Relaxed structures: amorphous Sb20Ge17S47Te16

A learned potential made each cell by melting and quenching, and DFT then relaxed it at 0 K.

A cell of the glass, with its volume free (17 Ge, 47 S, 20 Sb and 16 Te atoms), relaxed in r2SCAN+rVV10:
100
Lattice="14.3373 0 0 0 14.3373 0 0 0 14.3373" pbc="T T T"
S 6.52 4.07 0.095
Ge 7.929 2.307 0.332
Sb 0.881 9.016 0.348
Ge 0.156 5.774 0.423
Sb 4.323 10.484 0.351
S 9.385 5.741 0.508
Sb 4.077 6.636 0.856
Ge 1.091 12.612 1.034
S 10.194 13.471 1.011
Te 6.672 0.232 1.241
Ge 12.317 14.106 1.158
S 1.866 0.353 1.318
S 1.67 7.001 1.78
S 5.055 8.66 1.839
S 12.938 5.307 1.876
S 13.415 12.291 1.91
S 9.502 2.685 1.963
S 2.391 11.043 1.993
Sb 11.052 7.175 2.119
S 12.727 1.535 2.48
Sb 4.338 3.119 2.81
Ge 9.661 10.699 2.813
Ge 0.547 1.119 2.989
S 4.743 5.545 3.019
Sb 8.813 14.142 3.009
Sb 8.449 4.719 3.257
Te 1.554 3.5 3.395
S 8.875 8.44 3.399
Te 7.307 11.781 3.662
S 10.687 5.523 3.95
Te 12.913 8.833 3.94
S 0.509 14.085 4.725
S 8.594 2.843 4.891
Te 11.26 11.788 4.884
S 4.207 13.285 4.964
Te 5.059 9.504 5.054
Sb 2.824 11.232 5.272
Sb 11.118 0.266 5.368
Sb 13.926 6.756 5.375
Sb 2.705 0.759 5.563
S 7.506 6.138 5.702
Sb 9.429 7.772 5.712
S 1.732 7.97 5.889
Sb 3.331 5.262 6.085
Te 4.99 2.962 6.319
Ge 8.312 11.754 6.501
Sb 8.038 4.032 6.954
S 8.093 9.418 6.961
S 9.314 0.513 7.108
S 12.717 14.285 7.313
Te 10.82 4.423 7.593
Te 14.037 11.002 7.622
S 4.668 6.602 7.723
S 2.966 11.01 7.715
S 6.393 12.258 7.726
S 13.297 7.322 7.802
Ge 0.869 8.743 7.814
Sb 5.342 10.074 7.812
S 1.671 4.891 7.973
Sb 11.803 9.407 8.222
Te 2.493 0.142 8.365
Ge 10.876 14.137 8.507
Ge 2.975 6.326 9.149
S 10.305 12.065 9.207
Sb 3.747 2.622 9.252
Ge 0.23 1.317 9.587
S 1.909 8.201 9.715
Ge 9.915 5.277 9.837
S 9.582 7.543 9.764
S 14.242 13.414 10.33
S 7.876 4.505 10.424
Sb 6.557 6.578 10.371
S 10.964 0.783 10.511
S 12.687 9.213 10.527
Te 5.955 1.488 10.622
S 8.085 10.022 10.681
S 1.943 2.046 11.206
Ge 10.348 13.077 11.226
Te 4.727 11.81 11.255
Te 3.82 5.315 11.378
Ge 11.155 7.825 11.36
Sb 0.946 4.274 11.467
Te 11.863 5.33 11.65
Ge 7.194 11.613 11.963
S 8.299 13.541 12
Ge 13.56 13.234 12.387
Te 4.537 14.319 12.391
Ge 8.214 8.932 12.642
S 11.702 11.977 12.62
S 6.858 7.2 12.76
S 9.284 2.387 12.939
S 14.171 7.278 13.157
S 10.363 8.754 13.237
S 1.004 12.046 13.211
S 2.928 8.944 13.319
S 13.161 0.702 13.616
S 0.841 3.851 13.925
S 7.476 10.592 13.981
Te 4.317 3.108 14.227
Sb 10.828 3.869 14.324

A cell of the glass, with its volume free (17 Ge, 47 S, 20 Sb and 16 Te atoms), relaxed in r2SCAN+rVV10:
100
Lattice="14.4436 0 0 0 14.4436 0 0 0 14.4436" pbc="T T T"
S 7.313 4.692 0.078
Te 12.858 11.89 0.073
Ge 11.477 7.66 0.413
Ge 10.545 0.177 0.566
Sb 5.593 8.156 0.561
S 4.712 10.475 0.583
Sb 9.762 12.021 0.67
S 8.805 1.506 1.271
S 1.81 5.006 1.276
Ge 2.425 7.094 1.484
S 11.712 5.762 1.634
S 7.513 12.828 1.657
S 12.213 0.883 1.892
S 7.515 9.064 1.896
S 1.818 12.107 1.899
Ge 6.399 10.96 1.964
Te 5.11 3.001 2.203
S 11.174 9.027 2.197
Sb 4.949 0.209 2.533
Te 0.445 8.54 2.491
S 4.342 7.364 2.588
Sb 13.106 13.131 2.588
Sb 2.051 14.394 2.989
Ge 11.031 7.088 3.31
S 10.795 12.691 3.523
Sb 8.945 4.026 3.671
Sb 2.032 10.621 3.828
S 8.926 6.534 3.851
S 5.274 11.191 3.867
Sb 0.618 4.027 4.442
S 2.117 5.945 4.688
S 2.335 2.302 4.83
Sb 4.501 3.516 4.943
Te 11.372 3.55 5.008
S 8.702 10.143 5.049
Sb 11.057 10.801 5.069
S 14.307 10.962 5.111
Sb 7.175 12.098 5.135
S 12.253 7.259 5.158
S 2.443 13.313 5.225
S 13.408 0.145 5.401
Te 9.346 0.397 5.823
S 7.705 4.145 5.841
Te 5.767 7.426 5.814
Te 5.386 1.008 6.034
Ge 0.374 12.941 6.004
Sb 10.665 5.857 6.503
Ge 7.626 2.112 6.802
S 14.174 3.97 6.783
Te 3.59 8.673 6.917
Ge 11.693 14.219 6.883
Sb 1.689 6.606 7.046
S 5.95 11.276 7.081
S 11.332 12.047 7.252
S 3.125 4.756 7.941
S 1.868 1.261 8.026
Sb 9.035 8.314 8.124
Ge 1.363 3.421 8.207
Te 6.832 6.633 8.223
S 0.385 12.628 8.207
S 12.028 5.565 8.5
S 12.404 0.966 8.658
Sb 7.205 12.583 8.746
Ge 0.076 0.267 8.943
S 7.011 2.444 8.912
S 12.171 9.019 9.699
S 9.361 0.087 9.908
Te 1.915 10.181 9.93
S 5.162 12.641 10.04
Sb 10.752 6.966 10.087
Te 8.361 10.239 10.159
S 0.529 3.706 10.277
Sb 8.928 2.649 10.495
Te 1.181 7.63 10.646
S 12.041 12.432 10.719
S 3.769 1.656 10.862
S 7.905 5.212 10.887
S 0.29 0.232 11.165
Te 5.476 8.591 11.232
Ge 1.626 2.021 11.297
Sb 11.083 10.32 11.444
Ge 10.415 13.7 11.632
Ge 3.362 7.304 12.015
Sb 5.327 11.36 12.171
Te 2.484 11.566 12.209
S 7.505 1.73 12.338
S 3.721 5.211 12.588
S 8.944 12.433 12.753
Ge 8.685 5.505 12.9
S 11.296 0.801 12.979
Sb 4.356 2.251 13.211
S 10.301 3.949 13.22
Ge 1.461 5 13.34
Te 9.301 7.952 13.371
S 1.739 2.549 13.501
S 13.157 8.073 13.509
Ge 8.494 2.852 14.003
S 2.688 8.269 14.005
Te 4.181 14.101 14.26
Ge 0.207 9.737 14.38

A cell of the glass, with its volume free (17 Ge, 47 S, 20 Sb and 16 Te atoms), relaxed in r2SCAN+rVV10:
100
Lattice="14.4 0 0 0 14.4 0 0 0 14.4" pbc="T T T"
S 8.144 1.121 0.473
Ge 12.178 9.432 0.669
S 12.749 5.744 0.755
Ge 9.584 13.833 0.76
S 1.132 2.178 0.878
Sb 11.205 3.784 1.042
S 10.197 8.473 1.06
Te 5.807 12.428 1.129
S 6.305 4.058 1.224
Ge 7.509 5.929 1.246
Te 5.75 7.774 1.392
Te 8.42 11.563 1.359
S 12.082 11.466 1.533
S 13.962 8.65 1.807
Sb 6.348 0.688 2.065
Sb 4.316 5.192 2.203
Sb 0.066 11.018 2.242
S 2.486 13.712 2.337
Te 11.4 0.352 2.389
Ge 2.039 1.466 2.796
Ge 13.408 5.299 2.821
S 12.632 3.218 3.001
S 3.833 2.64 3.31
S 1.179 5.571 3.324
Te 9.047 5.962 3.333
Te 3.24 10.232 3.771
S 7.762 14 3.832
Sb 8.022 8.507 4.031
Sb 4.024 12.915 4.162
S 5.102 5.208 4.528
S 12.508 6.519 4.459
S 0.86 1.627 4.66
S 7.445 3.095 5.012
Sb 0.398 7.248 5
Te 10.548 9.309 4.958
Sb 9.846 11.998 5.34
Ge 8.148 1.08 5.463
Te 13.574 10.759 5.469
S 10.382 1.169 5.628
Sb 2.491 3.248 5.647
Ge 4.701 7.183 5.652
Sb 10.589 3.649 5.824
Te 7.034 11.494 5.754
S 2.531 13.029 6.171
S 7.251 7.515 6.256
Sb 1.909 10.675 6.295
S 4.265 1.606 6.394
S 12.866 3.169 6.722
S 0.794 5.796 6.96
Ge 6.363 2.837 7.158
S 7.311 0.663 7.449
Ge 6.931 9.48 7.37
Sb 12.264 14.082 7.466
S 4.468 5.83 7.577
S 11.823 7.422 7.554
S 10.462 12.389 7.721
S 1.408 2.643 8.014
S 4.794 9.419 8.065
Sb 12.623 9.797 8.1
S 9.905 4.08 8.179
Ge 13.737 6.725 8.386
Sb 3.149 1.123 8.637
Ge 11.933 3.305 8.73
Te 0.033 12.552 8.66
S 0.25 8.676 8.977
Ge 4.706 7.396 9.087
S 8.306 9.877 9.121
Te 11.645 0.986 9.904
Sb 5.983 12.346 10.055
Te 4.755 3.092 10.179
S 6.599 6.961 10.237
Te 13.256 4.98 10.312
S 2.977 7.385 10.487
Sb 2.027 4.244 10.795
Ge 7.104 9.05 10.847
Te 7.818 1.129 11.09
S 1.82 10.917 11.174
S 12.296 10.774 11.286
Te 1.095 1.628 11.442
S 5.362 10.336 11.368
Sb 14.23 12.342 11.468
S 4.336 13.597 11.479
Te 8.25 12.897 11.609
Ge 5.35 1.143 11.88
S 11.169 7.492 11.943
S 0.13 7.99 12.585
Sb 4.079 6.791 12.666
Ge 12.593 9.061 12.676
S 8.099 9.351 12.82
Ge 1.524 9.679 13.02
S 2.346 5.089 13.119
S 10.777 13.653 13.279
Ge 9.559 7.759 13.439
S 12.285 2.65 13.538
S 8.621 5.748 13.665
Sb 2.341 0.594 13.782
S 4.51 1.801 13.869
S 3.286 8.754 13.965
Sb 12.76 0.373 14.292
S 0.997 11.416 14.333

A cell of the glass, with its volume free (17 Ge, 47 S, 20 Sb and 16 Te atoms), relaxed in r2SCAN+rVV10:
100
Lattice="14.5299 0 0 0 14.5299 0 0 0 14.5299" pbc="T T T"
S 0.77 4.154 0.126
S 7.525 7.531 0.076
Te 13.899 7.93 0.053
S 10.285 10.181 0.105
S 4.544 14.225 0.273
Te 4.589 3.745 0.408
S 12.214 2.499 0.497
Te 7.038 11.087 0.542
Te 4.395 10.73 1.192
Sb 3.173 1.462 1.356
Te 8.73 4.146 1.42
Sb 7.629 13.636 1.613
S 10.004 13.059 1.956
S 10.86 7.451 2.212
Ge 10.207 10.871 2.228
Sb 0.637 8.88 2.485
Ge 12.933 2.613 2.623
Te 2.77 7.035 2.586
Sb 5.139 8.519 2.791
Te 1.135 13.045 2.751
S 12.299 10.782 3.131
Ge 10.242 5.428 3.194
S 4.73 1.166 3.258
S 0.569 2.344 3.27
S 12.304 0.552 3.379
S 8.683 9.761 3.443
S 12.395 4.448 3.626
Te 9.322 1.749 3.693
Sb 7.143 3.622 3.823
Ge 14.43 0.354 4.097
S 13.649 7.66 4.055
Sb 4.129 12.414 4.308
Te 6.98 13.418 4.392
Te 1.423 11.288 4.833
Ge 11.702 10.613 5.267
Sb 3.593 1.584 5.429
Te 5.07 9.834 5.352
Te 8.392 5.573 5.481
Sb 7.97 11.004 5.454
S 4.644 6.102 5.716
S 1.161 5 5.824
S 10.519 8.748 5.76
S 10.357 12.314 5.825
Sb 10.585 0.444 5.915
Ge 0.1 6.984 5.905
S 3.891 13.849 6.362
Te 6.024 2.374 6.576
Te 0.038 14.498 6.626
S 1.775 8.158 6.844
S 13.32 10.307 6.796
Sb 13.438 2.579 6.943
Ge 2.779 6.127 6.911
S 8.657 0.239 7.419
Sb 6.24 5.165 7.362
Ge 11.996 8.592 7.428
S 13.033 6.617 7.451
Te 7.356 8.352 8.135
S 0.603 2.975 8.747
Te 4.442 11.284 8.723
S 11.832 2.169 8.784
S 3.402 5.368 8.918
S 11.521 12.984 8.892
Ge 9.438 13.674 9.211
S 5.837 0.261 9.301
S 8.172 11.816 9.347
S 11.158 9.169 9.391
S 7.93 3.218 9.462
Sb 4.914 8.647 9.719
S 10.103 5.822 9.81
Ge 9.347 7.91 9.751
Sb 1.091 11.061 10.012
Ge 6.218 12.681 10.016
Ge 13.62 1.987 10.093
S 14.485 14.468 10.276
Sb 1.485 5.278 10.504
Ge 7.309 1.384 10.59
Ge 12.719 13.162 10.785
S 1.42 8.804 10.915
S 9.177 0.279 11.103
S 13.46 11.108 11.164
S 6.578 6.004 11.29
Sb 8.616 4.607 11.362
S 2.248 3.099 11.485
S 8.943 8.887 11.71
S 2.378 12.283 11.733
S 13.002 3.178 11.865
S 5.422 9.238 12.051
S 6.059 12.763 12.224
Sb 4.605 0.221 12.389
S 2.883 6.237 12.397
S 6.428 1.966 12.521
Ge 7.116 7.832 12.463
S 11.729 13.817 12.64
Ge 2.626 4.253 13.373
Sb 1.718 8.966 13.397
S 0.61 0.61 13.684
Ge 14.045 2.543 13.765
Sb 1.362 11.813 13.873
Sb 13.451 13.431 14.364
Sb 10.122 7.687 14.48

A cell of the glass, with its volume free (17 Ge, 47 S, 20 Sb and 16 Te atoms), relaxed in r2SCAN+rVV10:
100
Lattice="14.3247 0 0 0 14.3247 0 0 0 14.3247" pbc="T T T"
Ge 9.769 3.008 0.135
Te 5.666 9.392 0.104
S 6.674 5.923 0.157
Te 3.987 2.556 0.26
Ge 11.926 8.537 0.302
S 9.744 7.802 0.502
Te 11.726 11.068 0.506
Sb 7.866 13.728 0.575
Ge 12.369 1.742 0.72
S 7.838 2.656 1.185
S 5.497 13.353 1.212
Sb 4.731 7.173 1.494
S 1.844 13.584 1.485
S 13.485 7.542 1.576
S 11.302 3.477 1.707
Ge 8.651 5.889 1.755
Ge 0.634 9.289 1.889
Sb 3.979 10.84 1.873
S 12.548 0.088 2.247
Sb 8.675 9.351 2.24
Ge 0.376 0.301 2.786
S 0.795 2.506 2.75
S 2.671 8.704 2.763
S 7.647 7.351 3.232
Te 8.475 12.907 3.295
Sb 11.567 11.376 3.351
S 5.823 10.477 3.497
Te 3.798 4.737 3.634
S 10.481 9.264 3.92
Te 14.225 10.598 3.926
S 3.769 0.7 4.082
Ge 2.553 2.567 4.126
S 0.204 6.031 4.201
Sb 9.439 0.864 4.693
S 11.039 5.706 4.746
S 0.357 14.069 4.949
S 2.875 11.597 4.978
S 7.858 4.619 5.546
Ge 4.92 10.803 5.497
Ge 2.541 13.762 5.474
S 7.205 1.029 5.762
Sb 2.034 5.538 5.785
Ge 12.947 6.334 5.761
Sb 13.293 2.749 6.064
S 1.689 3.058 6.169
Te 10.594 13.119 6.298
Ge 9.887 4.819 6.425
S 4.783 8.749 6.41
S 12.843 8.354 6.658
Ge 7.084 2.978 6.863
S 10.698 2.773 6.987
S 6.181 11.745 7.065
S 4.887 3.128 7.181
S 0.026 11.765 7.31
S 13.514 4.88 7.358
S 2.917 0.102 7.511
S 8.338 8.907 7.584
Sb 1.42 9.714 7.618
Ge 6.256 9.617 7.873
S 13.68 1.367 8.052
S 9.88 5.823 8.389
S 6.131 6.174 8.559
Sb 12.137 13.797 8.568
Sb 8.349 0.26 8.909
Ge 4.662 4.578 8.893
S 2.494 5.094 8.883
S 3.025 11.089 8.913
Sb 1.467 12.953 8.944
S 7.894 2.832 8.965
Sb 12.289 8.015 9.113
S 11.275 10.253 9.246
Sb 10.523 3.653 9.505
Ge 9.129 9.704 9.549
S 8.362 11.825 9.834
S 5.464 9.375 9.949
S 10.514 0.636 10.039
Te 0.4 8.929 10.093
Te 13.307 4.766 10.584
S 1.854 1.723 10.697
S 4.771 3.642 10.92
Sb 6.263 7.203 10.884
Sb 2.339 4.129 11.2
S 8.737 8.385 11.217
Te 6.792 0.405 11.363
Sb 13.837 1.546 11.392
Te 3.374 7.606 11.71
Sb 6.813 11.886 11.769
S 12.345 7.861 12.534
Te 3.158 12.812 12.458
Te 13.378 13.169 12.54
Te 9.663 4.845 12.572
Sb 12.492 5.457 13.144
Ge 4.88 0.169 13.604
S 10.737 1.121 13.641
Sb 6.429 3.58 13.64
S 8.43 11.684 13.63
Te 0.224 2.51 13.924
Te 2.819 6.203 13.973
Ge 1.088 12.479 13.958
S 1.24 10.204 14.233

A cell of the glass, with its volume free (17 Ge, 47 S, 20 Sb and 16 Te atoms), relaxed in r2SCAN+rVV10:
100
Lattice="14.3619 0 0 0 14.3619 0 0 0 14.3619" pbc="T T T"
Ge 0.193 3.013 0.416
Ge 1.157 14.017 0.405
Sb 13.933 6.826 0.718
S 11.39 7.25 0.676
S 2.687 7.273 0.741
S 3.053 12.906 0.681
S 9.416 0.35 0.927
S 7.073 5.01 0.944
Ge 5.119 3.842 1.008
S 1.681 1.616 1.305
Sb 2.445 10.552 1.323
S 5.233 1.645 1.371
S 13.792 13.029 1.415
Ge 11.23 9.32 1.821
S 10.313 3.828 1.931
Te 8.399 9.066 2.033
S 4.782 10.195 2.123
Te 14.1 4.617 2.353
Ge 9.751 1.745 2.637
Ge 8.263 4.323 2.701
Sb 4.162 6.884 2.651
S 3.903 4.403 2.776
Te 14.263 8.369 3.1
S 4.763 13.726 3.381
Te 8.028 11.382 3.529
S 7.829 2.335 3.642
Te 11.368 0.44 4.12
Te 1.843 11.149 4.267
Sb 4.83 11.355 4.278
Ge 8.429 7.783 4.354
Sb 1.769 13.975 4.357
S 8.09 5.577 4.533
Te 2.049 7.255 4.497
S 1.158 2.741 4.79
Sb 10.57 10.638 5.338
Ge 4.985 0.255 5.428
S 10.382 8.167 5.357
S 4.972 2.511 5.535
S 6.663 8.509 5.544
S 14.132 13.965 5.97
Te 7.295 13.68 6.199
Sb 10.415 1.83 6.386
Ge 14.334 1.776 6.417
S 3.142 13.858 6.413
Sb 2.153 4.13 6.67
S 12.504 3.021 6.774
Te 13.131 10.052 6.868
S 0.331 5.78 7.082
Ge 7.452 9.54 7.382
S 9.175 10.964 7.368
Sb 6.138 2.57 7.727
S 7.088 4.844 7.754
S 1.303 2.32 8.14
S 5.616 10.633 8.116
Te 10.733 13.936 8.057
S 4.376 7.171 8.271
S 11.245 5.677 8.383
Ge 6.31 12.741 8.445
Sb 13.647 12.065 8.763
S 8.012 8.047 8.91
S 4.552 13.974 9
Sb 13.57 5.135 9.158
Ge 5.569 5.579 9.247
Sb 11.398 8.562 9.196
Te 1.759 10.809 9.358
Te 4.13 3.456 9.59
S 9.301 2.668 9.727
Ge 3.906 8.601 10.078
Ge 10.754 1.062 10.169
Te 13.936 7.75 10.176
S 7.625 13.065 10.203
S 12.897 1.689 10.285
Sb 9.846 5.105 10.351
Sb 6.159 0.827 10.537
Ge 6.451 8.374 10.604
Te 11.654 11.068 10.665
S 6.589 6.132 11.19
S 2.985 6.873 11.441
S 10.161 7.855 11.439
Sb 2.222 11.801 12.035
S 10.183 14.321 12.024
Ge 12.97 3.005 12.079
S 11.594 4.781 12.077
Sb 5.671 11.382 12.159
S 4.476 0.336 12.292
S 7.373 9.607 12.271
Te 0.963 3.965 12.469
S 0.577 14.129 12.611
Sb 12.021 8.761 12.741
S 7.259 2.19 12.855
S 3.758 9.998 13.145
S 0.351 10.624 13.181
Sb 4.477 6.841 13.317
Sb 9.66 1.94 13.443
S 4.204 4.332 13.422
Sb 13.048 12.488 13.43
Ge 5.997 0.646 13.895
S 12.684 1.935 14.061
S 10.973 10.575 14.221
Te 6.998 12.66 14.307
